Relaxed surfaces of ZrTiPd (P4/nmm)

Miller indices refer to the conventional cell with roughly a = 3.2 Å, c = 10.5 Å. A slab's termination, or an adsorbate's site, needn't be the most stable one. Unless it was free, the lattice is the bulk crystal's, which may come from another functional.

A (001) slab with H added as an adsorbate (1 H, 8 Pd, 8 Ti and 8 Zr atoms), relaxed in r2SCAN with the first 14 atoms held:
25
Lattice="6.3726 0 0 0 6.3726 0 0 0 25.6204" pbc="T T F"
Pd 0.797 3.983 6.414
Pd 3.983 3.983 6.414
Ti 2.39 2.386 7.769
Ti 5.576 2.386 7.769
Ti 2.39 5.58 7.769
Ti 5.576 5.58 7.769
Ti 0.797 0.797 9.444
Ti 3.983 0.797 9.444
Ti 0.797 3.983 9.444
Ti 3.983 3.983 9.444
Pd 2.39 2.39 10.959
Pd 5.576 2.39 10.959
Pd 2.39 5.576 10.959
Pd 5.576 5.576 10.959
Zr 0.797 0.797 12.835
Zr 3.983 0.797 12.845
Zr 0.797 3.983 12.873
Zr 3.983 3.983 12.877
Zr 2.4 2.376 15.012
Zr 5.565 2.376 15.012
H 0.797 3.983 14.974
Zr 2.4 5.589 15.012
Zr 5.565 5.589 15.012
Pd 0.797 0.797 16.626
Pd 3.983 0.797 16.611

A (001) slab with H added as an adsorbate (1 H, 8 Pd, 8 Ti and 8 Zr atoms), relaxed in r2SCAN with the first 10 atoms held:
25
Lattice="6.3726 0 0 0 6.3726 0 0 0 25.6204" pbc="T T F"
Pd 0.797 0.797 6.562
Pd 3.983 0.797 6.562
Zr 2.39 2.394 8.152
Zr 5.576 2.394 8.152
Zr 2.39 5.572 8.152
Zr 5.576 5.572 8.152
Zr 0.797 0.797 10.291
Zr 3.983 0.797 10.291
Zr 0.797 3.983 10.291
Zr 3.983 3.983 10.291
Pd 2.385 2.396 12.191
Pd 5.581 2.396 12.191
Pd 2.385 5.569 12.191
Pd 5.581 5.569 12.191
Ti 0.797 0.797 13.688
Ti 3.983 0.797 13.668
Ti 0.797 3.983 13.712
Ti 3.983 3.983 13.707
Ti 2.395 2.386 15.376
Ti 5.571 2.386 15.376
Ti 2.395 5.579 15.376
Ti 5.571 5.579 15.376
H 0.797 0.797 15.593
Pd 0.797 3.983 16.738
Pd 3.983 3.983 16.718

A (001) slab with OH added as an adsorbate (1 H, 1 O, 8 Pd, 8 Ti and 8 Zr atoms), relaxed in r2SCAN with the first 14 atoms held:
26
Lattice="6.3726 0 0 0 6.3726 0 0 0 25.6204" pbc="T T F"
Pd 0.797 3.983 6.414
Pd 3.983 3.983 6.414
Ti 2.39 2.386 7.769
Ti 5.576 2.386 7.769
Ti 2.39 5.58 7.769
Ti 5.576 5.58 7.769
Ti 0.797 0.797 9.444
Ti 3.983 0.797 9.444
Ti 0.797 3.983 9.444
Ti 3.983 3.983 9.444
Pd 2.39 2.39 10.959
Pd 5.576 2.39 10.959
Pd 2.39 5.576 10.959
Pd 5.576 5.576 10.959
Zr 0.796 3.983 12.733
Zr 0.797 0.797 12.911
Zr 3.983 0.798 12.881
Zr 3.983 3.984 12.978
Zr 2.381 2.384 15.091
Zr 5.584 2.384 15.091
Zr 2.382 5.585 15.091
Zr 5.584 5.586 15.091
O 0.796 3.985 15.968
Pd 3.983 0.799 16.615
Pd 0.797 0.798 16.743
H 0.796 3.984 16.938

A (001) slab with OH added as an adsorbate (1 H, 1 O, 8 Pd, 8 Ti and 8 Zr atoms), relaxed in r2SCAN with the first 14 atoms held:
26
Lattice="6.3726 0 0 0 6.3726 0 0 0 25.6204" pbc="T T F"
Pd 0.797 3.983 6.414
Pd 3.983 3.983 6.414
Ti 2.39 2.386 7.769
Ti 5.576 2.386 7.769
Ti 2.39 5.58 7.769
Ti 5.576 5.58 7.769
Ti 0.797 0.797 9.444
Ti 3.983 0.797 9.444
Ti 0.797 3.983 9.444
Ti 3.983 3.983 9.444
Pd 2.39 2.39 10.959
Pd 5.576 2.39 10.959
Pd 2.39 5.576 10.959
Pd 5.576 5.576 10.959
Zr 0.847 0.797 12.839
Zr 3.949 0.797 12.85
Zr 0.843 3.983 12.876
Zr 3.937 3.983 12.882
Zr 5.587 2.393 14.887
Zr 5.588 5.573 14.887
Zr 2.399 2.428 15.195
Zr 2.399 5.538 15.196
Pd 0.658 0.796 16.585
Pd 4.144 0.796 16.572
O 2.451 3.983 16.673
H 1.972 3.983 17.507

A (103) slab (8 Pd, 8 Ti and 8 Zr atoms), relaxed in r2SCAN:
24
Lattice="3.1863 0 0 0 14.2887 0 0 0 22.5072" pbc="T T F"
Zr 2.39 7.738 7.548
Zr 0.797 10.417 7.698
Ti 2.39 2.965 7.81
Pd 0.797 5.273 7.752
Ti 0.797 0.629 7.87
Pd 2.39 12.775 8.045
Pd 0.797 3.057 9.903
Zr 2.39 5.515 9.942
Ti 2.39 0.878 10.135
Zr 0.797 8.196 10.123
Pd 2.39 10.587 10.077
Ti 0.797 12.837 10.115
Pd 0.797 0.938 12.43
Zr 2.39 3.329 12.384
Ti 0.797 10.647 12.372
Ti 2.39 12.976 12.392
Zr 0.797 6.009 12.565
Pd 2.39 8.468 12.604
Pd 0.797 13.038 14.462
Ti 2.39 10.895 14.638
Ti 0.797 8.56 14.697
Zr 2.39 1.108 14.81
Pd 2.39 6.251 14.755
Zr 0.797 3.787 14.959

A (103) slab with H added as an adsorbate (1 H, 16 Pd, 16 Ti and 16 Zr atoms), relaxed in r2SCAN with the first 24 atoms held:
49
Lattice="6.3726 0 0 0 14.2887 0 0 0 22.5072" pbc="T T F"
Zr 2.39 7.738 6.298
Zr 5.576 7.738 6.298
Zr 0.797 10.417 6.448
Zr 3.983 10.417 6.448
Pd 0.797 5.273 6.502
Pd 3.983 5.273 6.502
Ti 0.797 0.629 6.62
Ti 3.983 0.629 6.62
Ti 2.39 2.965 6.56
Ti 5.576 2.965 6.56
Pd 2.39 12.775 6.795
Pd 5.576 12.775 6.795
Pd 0.797 3.057 8.653
Pd 3.983 3.057 8.653
Zr 2.39 5.515 8.692
Zr 5.576 5.515 8.692
Pd 2.39 10.587 8.827
Pd 5.576 10.587 8.827
Ti 2.39 0.878 8.885
Ti 5.576 0.878 8.885
Zr 0.797 8.196 8.873
Zr 3.983 8.196 8.873
Ti 0.797 12.837 8.865
Ti 3.983 12.837 8.865
Pd 0.819 0.934 11.148
Pd 3.961 0.934 11.148
Zr 5.576 3.357 11.145
Ti 0.793 10.658 11.129
Ti 3.986 10.658 11.129
Ti 2.39 12.982 11.139
Ti 5.576 12.983 11.149
Zr 2.39 3.343 11.151
Zr 0.797 6.027 11.32
Zr 3.982 6.027 11.32
Pd 2.39 8.492 11.367
Pd 5.576 8.481 11.381
Pd 0.823 13.069 13.21
Pd 3.957 13.069 13.21
Ti 2.39 10.915 13.397
Ti 5.576 10.927 13.399
Zr 5.576 1.125 13.476
Pd 5.576 6.212 13.499
Pd 2.39 6.311 13.515
Ti 0.801 8.588 13.462
Ti 3.979 8.588 13.462
Zr 2.39 1.199 13.625
Zr 0.81 3.824 13.752
Zr 3.97 3.824 13.752
H 2.39 2.883 14.836

A (103) slab with H added as an adsorbate (1 H, 16 Pd, 16 Ti and 16 Zr atoms), relaxed in r2SCAN with the first 24 atoms held:
49
Lattice="6.3726 0 0 0 14.2887 0 0 0 22.5072" pbc="T T F"
Zr 2.39 7.738 6.298
Zr 5.576 7.738 6.298
Zr 0.797 10.417 6.448
Zr 3.983 10.417 6.448
Pd 0.797 5.273 6.502
Pd 3.983 5.273 6.502
Ti 0.797 0.629 6.62
Ti 3.983 0.629 6.62
Ti 2.39 2.965 6.56
Ti 5.576 2.965 6.56
Pd 2.39 12.775 6.795
Pd 5.576 12.775 6.795
Pd 0.797 3.057 8.653
Pd 3.983 3.057 8.653
Zr 2.39 5.515 8.692
Zr 5.576 5.515 8.692
Pd 2.39 10.587 8.827
Pd 5.576 10.587 8.827
Ti 2.39 0.878 8.885
Ti 5.576 0.878 8.885
Zr 0.797 8.196 8.873
Zr 3.983 8.196 8.873
Ti 0.797 12.837 8.865
Ti 3.983 12.837 8.865
Zr 2.391 3.344 11.137
Zr 5.575 3.344 11.137
Ti 0.797 10.658 11.113
Ti 3.983 10.657 11.129
Pd 0.797 0.956 11.182
Pd 3.983 0.952 11.199
Ti 2.393 12.989 11.155
Ti 5.573 12.989 11.155
Zr 0.797 6.023 11.308
Zr 3.983 6.022 11.313
Pd 2.372 8.485 11.356
Pd 5.594 8.485 11.356
Pd 3.983 13.015 13.207
Pd 0.797 13.096 13.215
Ti 3.983 8.571 13.417
Ti 2.358 10.892 13.421
Ti 5.607 10.892 13.421
Pd 2.385 6.265 13.5
Pd 5.581 6.265 13.5
Ti 0.797 8.58 13.499
Zr 2.388 1.13 13.563
Zr 5.578 1.13 13.563
Zr 0.797 3.808 13.71
Zr 3.983 3.796 13.713
H 0.797 10.209 14.449

A (103) slab with H added as an adsorbate (1 H, 16 Pd, 16 Ti and 16 Zr atoms), relaxed in r2SCAN with the first 24 atoms held:
49
Lattice="6.3726 0 0 0 14.2887 0 0 0 22.5072" pbc="T T F"
Zr 2.39 7.738 6.298
Zr 5.576 7.738 6.298
Zr 0.797 10.417 6.448
Zr 3.983 10.417 6.448
Pd 0.797 5.273 6.502
Pd 3.983 5.273 6.502
Ti 0.797 0.629 6.62
Ti 3.983 0.629 6.62
Ti 2.39 2.965 6.56
Ti 5.576 2.965 6.56
Pd 2.39 12.775 6.795
Pd 5.576 12.775 6.795
Pd 0.797 3.057 8.653
Pd 3.983 3.057 8.653
Zr 2.39 5.515 8.692
Zr 5.576 5.515 8.692
Pd 2.39 10.587 8.827
Pd 5.576 10.587 8.827
Ti 2.39 0.878 8.885
Ti 5.576 0.878 8.885
Zr 0.797 8.196 8.873
Zr 3.983 8.196 8.873
Ti 0.797 12.837 8.865
Ti 3.983 12.837 8.865
Zr 5.576 3.345 11.133
Zr 2.39 3.352 11.138
Ti 0.799 10.664 11.131
Ti 3.981 10.664 11.131
Ti 2.39 12.994 11.144
Pd 0.793 0.96 11.193
Pd 3.987 0.96 11.193
Ti 5.576 12.989 11.151
Zr 0.792 6.033 11.312
Zr 3.988 6.033 11.312
Pd 2.39 8.504 11.339
Pd 5.576 8.518 11.36
Pd 0.789 13.053 13.213
Pd 3.99 13.053 13.213
Ti 2.39 10.934 13.41
Ti 5.576 10.894 13.399
Pd 2.39 6.167 13.496
Pd 5.576 6.306 13.497
Ti 0.779 8.568 13.469
Ti 4 8.568 13.469
Zr 2.39 1.112 13.553
Zr 5.576 1.13 13.576
Zr 0.791 3.796 13.709
Zr 3.989 3.796 13.709
H 2.39 9.275 14.374

A (103) slab with OH added as an adsorbate (1 H, 1 O, 16 Pd, 16 Ti and 16 Zr atoms), relaxed in r2SCAN with the first 24 atoms held:
50
Lattice="6.3726 0 0 0 14.2887 0 0 0 22.5072" pbc="T T F"
Zr 2.39 7.738 6.298
Zr 5.576 7.738 6.298
Zr 0.797 10.417 6.448
Zr 3.983 10.417 6.448
Pd 0.797 5.273 6.502
Pd 3.983 5.273 6.502
Ti 0.797 0.629 6.62
Ti 3.983 0.629 6.62
Ti 2.39 2.965 6.56
Ti 5.576 2.965 6.56
Pd 2.39 12.775 6.795
Pd 5.576 12.775 6.795
Pd 0.797 3.057 8.653
Pd 3.983 3.057 8.653
Zr 2.39 5.515 8.692
Zr 5.576 5.515 8.692
Pd 2.39 10.587 8.827
Pd 5.576 10.587 8.827
Ti 2.39 0.878 8.885
Ti 5.576 0.878 8.885
Zr 0.797 8.196 8.873
Zr 3.983 8.196 8.873
Ti 0.797 12.837 8.865
Ti 3.983 12.837 8.865
Zr 5.576 3.345 11.133
Zr 2.39 3.356 11.139
Ti 0.81 10.658 11.138
Ti 3.97 10.658 11.138
Ti 2.39 12.998 11.135
Ti 5.576 12.99 11.134
Pd 0.789 0.962 11.191
Pd 3.99 0.962 11.191
Zr 0.788 6.032 11.308
Zr 3.991 6.032 11.308
Pd 2.39 8.495 11.414
Pd 5.575 8.496 11.372
Pd 0.776 13.074 13.212
Pd 4.004 13.075 13.212
Ti 5.576 10.934 13.366
Ti 2.39 11.02 13.413
Pd 2.388 6.111 13.483
Pd 5.578 6.339 13.506
Ti 0.741 8.575 13.507
Ti 4.04 8.574 13.507
Zr 2.39 1.1 13.551
Zr 5.576 1.14 13.596
Zr 0.782 3.784 13.709
Zr 3.998 3.785 13.709
O 2.389 9.268 14.6
H 2.39 9.345 15.563

A (103) slab with OH added as an adsorbate (1 H, 1 O, 16 Pd, 16 Ti and 16 Zr atoms), relaxed in r2SCAN with the first 24 atoms held:
50
Lattice="6.3726 0 0 0 14.2887 0 0 0 22.5072" pbc="T T F"
Zr 2.39 7.738 6.298
Zr 5.576 7.738 6.298
Zr 0.797 10.417 6.448
Zr 3.983 10.417 6.448
Pd 0.797 5.273 6.502
Pd 3.983 5.273 6.502
Ti 0.797 0.629 6.62
Ti 3.983 0.629 6.62
Ti 2.39 2.965 6.56
Ti 5.576 2.965 6.56
Pd 2.39 12.775 6.795
Pd 5.576 12.775 6.795
Pd 0.797 3.057 8.653
Pd 3.983 3.057 8.653
Zr 2.39 5.515 8.692
Zr 5.576 5.515 8.692
Pd 2.39 10.587 8.827
Pd 5.576 10.587 8.827
Ti 2.39 0.878 8.885
Ti 5.576 0.878 8.885
Zr 0.797 8.196 8.873
Zr 3.983 8.196 8.873
Ti 0.797 12.837 8.865
Ti 3.983 12.837 8.865
Pd 0.77 0.959 11.036
Pd 4.01 0.959 11.036
Ti 0.802 10.723 11.145
Ti 3.977 10.723 11.145
Ti 2.39 13.045 11.143
Ti 5.576 13.046 11.147
Zr 2.39 3.477 11.196
Zr 5.576 3.442 11.27
Zr 0.795 6.129 11.33
Zr 3.985 6.129 11.33
Pd 2.39 8.578 11.43
Pd 5.576 8.598 11.397
Pd 0.78 13.181 13.206
Pd 4 13.181 13.206
Zr 2.39 1.282 13.346
Ti 2.39 11.038 13.42
Ti 5.576 11.032 13.42
Pd 2.39 6.332 13.519
Pd 5.576 6.444 13.519
Ti 0.784 8.705 13.493
Ti 3.995 8.705 13.493
Zr 5.576 1.334 13.632
Zr 0.81 3.989 13.856
Zr 3.97 3.989 13.856
O 5.576 3.044 15.121
H 5.576 2.927 16.078

A (110) slab (8 Pd, 8 Ti and 8 Zr atoms), relaxed in r2SCAN:
24
Lattice="4.5061 0 0 0 10.6204 0 0 0 21.7592" pbc="T T F"
Zr 0 1.181 7.47
Zr 2.253 9.439 7.47
Pd 2.253 3.011 7.607
Pd 0 7.609 7.607
Ti 0 4.41 7.682
Ti 2.253 6.21 7.682
Zr 2.253 1.03 9.672
Pd 0 2.87 9.739
Pd 2.253 7.75 9.739
Zr 0 9.59 9.672
Ti 2.253 4.465 9.778
Ti 0 6.155 9.778
Pd 2.253 2.87 12.021
Ti 0 4.465 11.981
Ti 2.253 6.155 11.981
Pd 0 7.75 12.021
Zr 0 1.03 12.087
Zr 2.253 9.59 12.087
Ti 2.253 4.41 14.078
Ti 0 6.21 14.078
Pd 0 3.011 14.152
Pd 2.253 7.609 14.152
Zr 2.253 1.181 14.289
Zr 0 9.439 14.289

A (110) slab with H added as an adsorbate (1 H, 16 Pd, 16 Ti and 16 Zr atoms), relaxed in r2SCAN with the first 24 atoms held:
49
Lattice="9.0123 0 0 0 10.6204 0 0 0 21.7592" pbc="T T F"
Zr 0 1.181 6.22
Zr 4.506 1.181 6.22
Zr 2.253 9.439 6.22
Zr 6.759 9.439 6.22
Pd 2.253 3.011 6.357
Pd 6.759 3.011 6.357
Ti 0 4.41 6.432
Ti 4.506 4.41 6.432
Ti 2.253 6.21 6.432
Ti 6.759 6.21 6.432
Pd 0 7.609 6.357
Pd 4.506 7.609 6.357
Zr 2.253 1.03 8.422
Zr 6.759 1.03 8.422
Zr 0 9.59 8.422
Zr 4.506 9.59 8.422
Pd 0 2.87 8.489
Pd 4.506 2.87 8.489
Ti 2.253 4.465 8.528
Ti 6.759 4.465 8.528
Ti 0 6.155 8.528
Ti 4.506 6.155 8.528
Pd 2.253 7.75 8.489
Pd 6.759 7.75 8.489
Pd 6.725 2.792 10.73
Ti 4.507 4.469 10.72
Ti 9.01 4.458 10.735
Ti 2.255 6.162 10.735
Ti 6.759 6.153 10.719
Pd 4.541 7.826 10.732
Zr 0.008 1.061 10.845
Pd 2.262 2.89 10.782
Pd 9.003 7.732 10.784
Zr 2.245 9.557 10.846
Zr 4.491 0.992 10.85
Zr 6.774 9.628 10.851
Ti 2.253 4.439 12.836
Ti 6.76 4.376 12.785
Ti 0.001 6.181 12.836
Ti 4.504 6.246 12.786
Pd 0.029 2.979 12.918
Pd 4.479 3.043 12.85
Pd 2.223 7.639 12.92
Pd 6.786 7.574 12.853
Zr 2.278 1.168 13.029
Zr 8.986 9.457 13.03
Zr 6.705 1.144 13.151
Zr 4.562 9.483 13.152
H 5.636 0.002 14.421

A (110) slab with H added as an adsorbate (1 H, 16 Pd, 16 Ti and 16 Zr atoms), relaxed in r2SCAN with the first 24 atoms held:
49
Lattice="9.0123 0 0 0 10.6204 0 0 0 21.7592" pbc="T T F"
Zr 0 1.181 6.22
Zr 4.506 1.181 6.22
Zr 2.253 9.439 6.22
Zr 6.759 9.439 6.22
Pd 2.253 3.011 6.357
Pd 6.759 3.011 6.357
Ti 0 4.41 6.432
Ti 4.506 4.41 6.432
Ti 2.253 6.21 6.432
Ti 6.759 6.21 6.432
Pd 0 7.609 6.357
Pd 4.506 7.609 6.357
Zr 2.253 1.03 8.422
Zr 6.759 1.03 8.422
Zr 0 9.59 8.422
Zr 4.506 9.59 8.422
Pd 0 2.87 8.489
Pd 4.506 2.87 8.489
Ti 2.253 4.465 8.528
Ti 6.759 4.465 8.528
Ti 0 6.155 8.528
Ti 4.506 6.155 8.528
Pd 2.253 7.75 8.489
Pd 6.759 7.75 8.489
Ti 4.5 4.465 10.727
Ti 9.01 4.467 10.74
Ti 2.255 6.154 10.74
Ti 6.765 6.155 10.727
Zr 4.486 1.002 10.834
Zr 0.017 1.053 10.832
Pd 6.739 2.84 10.75
Pd 2.259 2.921 10.788
Pd 9.006 7.7 10.788
Pd 4.526 7.781 10.75
Zr 2.236 9.567 10.832
Zr 6.779 9.618 10.834
Ti 6.759 4.4 12.794
Ti 4.506 6.22 12.794
Pd 8.993 2.921 12.871
Pd 4.485 3.022 12.881
Ti 2.216 4.463 12.915
Ti 0.037 6.157 12.915
Pd 6.78 7.598 12.881
Pd 2.272 7.7 12.871
Zr 2.292 1.166 13.019
Zr 8.974 9.454 13.019
Zr 6.714 1.196 13.055
Zr 4.551 9.424 13.055
H 1.127 5.31 14.152

A (110) slab with H added as an adsorbate (1 H, 16 Pd, 16 Ti and 16 Zr atoms), relaxed in r2SCAN with the first 24 atoms held:
49
Lattice="9.0123 0 0 0 10.6204 0 0 0 21.7592" pbc="T T F"
Zr 0 1.181 6.22
Zr 4.506 1.181 6.22
Zr 2.253 9.439 6.22
Zr 6.759 9.439 6.22
Pd 2.253 3.011 6.357
Pd 6.759 3.011 6.357
Ti 0 4.41 6.432
Ti 4.506 4.41 6.432
Ti 2.253 6.21 6.432
Ti 6.759 6.21 6.432
Pd 0 7.609 6.357
Pd 4.506 7.609 6.357
Zr 2.253 1.03 8.422
Zr 6.759 1.03 8.422
Zr 0 9.59 8.422
Zr 4.506 9.59 8.422
Pd 0 2.87 8.489
Pd 4.506 2.87 8.489
Ti 2.253 4.465 8.528
Ti 6.759 4.465 8.528
Ti 0 6.155 8.528
Ti 4.506 6.155 8.528
Pd 2.253 7.75 8.489
Pd 6.759 7.75 8.489
Pd 2.253 2.766 10.7
Ti 4.509 4.469 10.731
Ti 9.009 4.469 10.731
Ti 2.253 6.145 10.682
Ti 6.759 6.175 10.749
Pd 6.759 2.955 10.811
Pd 0.029 7.797 10.752
Pd 4.477 7.797 10.752
Zr 2.253 9.688 10.789
Zr 4.568 1.017 10.853
Zr 8.95 1.017 10.853
Zr 6.759 9.484 10.925
Ti 2.253 4.417 12.772
Ti 4.539 6.236 12.814
Ti 8.98 6.236 12.814
Pd 2.253 7.468 12.807
Pd 4.534 3.023 12.887
Pd 8.984 3.023 12.887
Ti 6.759 4.448 12.863
Zr 6.759 1.107 13.027
Pd 6.759 7.675 12.968
Zr 2.253 1.262 13.095
Zr 0.328 9.485 13.148
Zr 4.178 9.485 13.148
H 2.253 10.119 14.152

A (110) slab with H added as an adsorbate (1 H, 16 Pd, 16 Ti and 16 Zr atoms), relaxed in r2SCAN with the first 24 atoms held:
49
Lattice="9.0123 0 0 0 10.6204 0 0 0 21.7592" pbc="T T F"
Zr 0 1.181 6.22
Zr 4.506 1.181 6.22
Zr 2.253 9.439 6.22
Zr 6.759 9.439 6.22
Pd 2.253 3.011 6.357
Pd 6.759 3.011 6.357
Ti 0 4.41 6.432
Ti 4.506 4.41 6.432
Ti 2.253 6.21 6.432
Ti 6.759 6.21 6.432
Pd 0 7.609 6.357
Pd 4.506 7.609 6.357
Zr 2.253 1.03 8.422
Zr 6.759 1.03 8.422
Zr 0 9.59 8.422
Zr 4.506 9.59 8.422
Pd 0 2.87 8.489
Pd 4.506 2.87 8.489
Ti 2.253 4.465 8.528
Ti 6.759 4.465 8.528
Ti 0 6.155 8.528
Ti 4.506 6.155 8.528
Pd 2.253 7.75 8.489
Pd 6.759 7.75 8.489
Pd 2.253 2.876 10.729
Ti 0.002 4.473 10.742
Ti 4.504 4.473 10.742
Ti 2.253 6.169 10.695
Ti 6.759 6.156 10.735
Zr 0.017 1.03 10.836
Zr 4.489 1.03 10.836
Pd 6.759 2.87 10.763
Pd 4.536 7.718 10.804
Pd 8.982 7.718 10.804
Zr 2.253 9.559 10.841
Zr 6.759 9.623 10.834
Ti 2.253 4.393 12.821
Ti 6.759 4.445 12.826
Pd 4.508 2.984 12.894
Pd 9.01 2.984 12.894
Ti 0.136 6.169 12.899
Ti 4.37 6.169 12.899
Pd 6.759 7.511 12.879
Pd 2.253 7.763 12.912
Zr 2.253 1.141 13.045
Zr 6.759 1.224 13.04
Zr 4.61 9.438 13.041
Zr 8.909 9.438 13.041
H 2.253 6.01 13.885

A (110) slab with OH added as an adsorbate (1 H, 1 O, 16 Pd, 16 Ti and 16 Zr atoms), relaxed in r2SCAN with the first 24 atoms held:
50
Lattice="9.0123 0 0 0 10.6204 0 0 0 21.7592" pbc="T T F"
Zr 0 1.181 6.22
Zr 4.506 1.181 6.22
Zr 2.253 9.439 6.22
Zr 6.759 9.439 6.22
Pd 2.253 3.011 6.357
Pd 6.759 3.011 6.357
Ti 0 4.41 6.432
Ti 4.506 4.41 6.432
Ti 2.253 6.21 6.432
Ti 6.759 6.21 6.432
Pd 0 7.609 6.357
Pd 4.506 7.609 6.357
Zr 2.253 1.03 8.422
Zr 6.759 1.03 8.422
Zr 0 9.59 8.422
Zr 4.506 9.59 8.422
Pd 0 2.87 8.489
Pd 4.506 2.87 8.489
Ti 2.253 4.465 8.528
Ti 6.759 4.465 8.528
Ti 0 6.155 8.528
Ti 4.506 6.155 8.528
Pd 2.253 7.75 8.489
Pd 6.759 7.75 8.489
Ti 0.004 4.458 10.737
Ti 4.502 4.464 10.716
Ti 2.256 6.157 10.717
Ti 6.757 6.159 10.733
Pd 4.474 7.825 10.717
Zr 0 1.08 10.834
Pd 2.284 2.796 10.753
Pd 6.739 2.893 10.766
Pd 0.018 7.706 10.766
Zr 6.772 9.563 10.83
Zr 4.513 0.981 10.868
Zr 2.233 9.631 10.859
Pd 4.501 3.041 12.846
Ti 2.248 4.395 12.79
Ti 6.761 4.432 12.834
Ti 0.007 6.181 12.84
Ti 4.511 6.249 12.774
Pd 2.237 7.6 12.848
Pd 9.007 2.966 12.934
Pd 6.796 7.626 12.925
Zr 6.763 1.185 13.017
Zr 8.985 9.465 12.998
Zr 2.302 1.157 13.215
Zr 4.502 9.462 13.174
O 3.414 10.591 14.649
H 2.916 10.079 15.299

A (110) slab with OH added as an adsorbate (1 H, 1 O, 16 Pd, 16 Ti and 16 Zr atoms), relaxed in r2SCAN with the first 24 atoms held:
50
Lattice="9.0123 0 0 0 10.6204 0 0 0 21.7592" pbc="T T F"
Zr 0 1.181 6.22
Zr 4.506 1.181 6.22
Zr 2.253 9.439 6.22
Zr 6.759 9.439 6.22
Pd 2.253 3.011 6.357
Pd 6.759 3.011 6.357
Ti 0 4.41 6.432
Ti 4.506 4.41 6.432
Ti 2.253 6.21 6.432
Ti 6.759 6.21 6.432
Pd 0 7.609 6.357
Pd 4.506 7.609 6.357
Zr 2.253 1.03 8.422
Zr 6.759 1.03 8.422
Zr 0 9.59 8.422
Zr 4.506 9.59 8.422
Pd 0 2.87 8.489
Pd 4.506 2.87 8.489
Ti 2.253 4.465 8.528
Ti 6.759 4.465 8.528
Ti 0 6.155 8.528
Ti 4.506 6.155 8.528
Pd 2.253 7.75 8.489
Pd 6.759 7.75 8.489
Pd 2.253 2.789 10.686
Ti 4.511 4.464 10.735
Ti 9.007 4.464 10.735
Ti 2.253 6.149 10.675
Ti 6.759 6.182 10.749
Pd 0.048 7.813 10.745
Pd 4.458 7.813 10.745
Pd 6.759 2.953 10.818
Zr 2.253 9.688 10.788
Zr 4.567 1.01 10.865
Zr 8.951 1.01 10.865
Zr 6.759 9.475 10.922
Ti 2.253 4.46 12.782
Ti 4.55 6.244 12.802
Ti 8.968 6.244 12.802
Pd 2.253 7.491 12.784
Pd 4.551 3.023 12.915
Pd 8.968 3.023 12.915
Ti 6.759 4.459 12.864
Zr 6.759 1.079 13.037
Pd 6.759 7.726 13.001
Zr 2.253 1.384 13.054
Zr 0.318 9.476 13.168
Zr 4.188 9.476 13.168
O 2.253 10.272 14.383
H 2.253 10.358 15.346
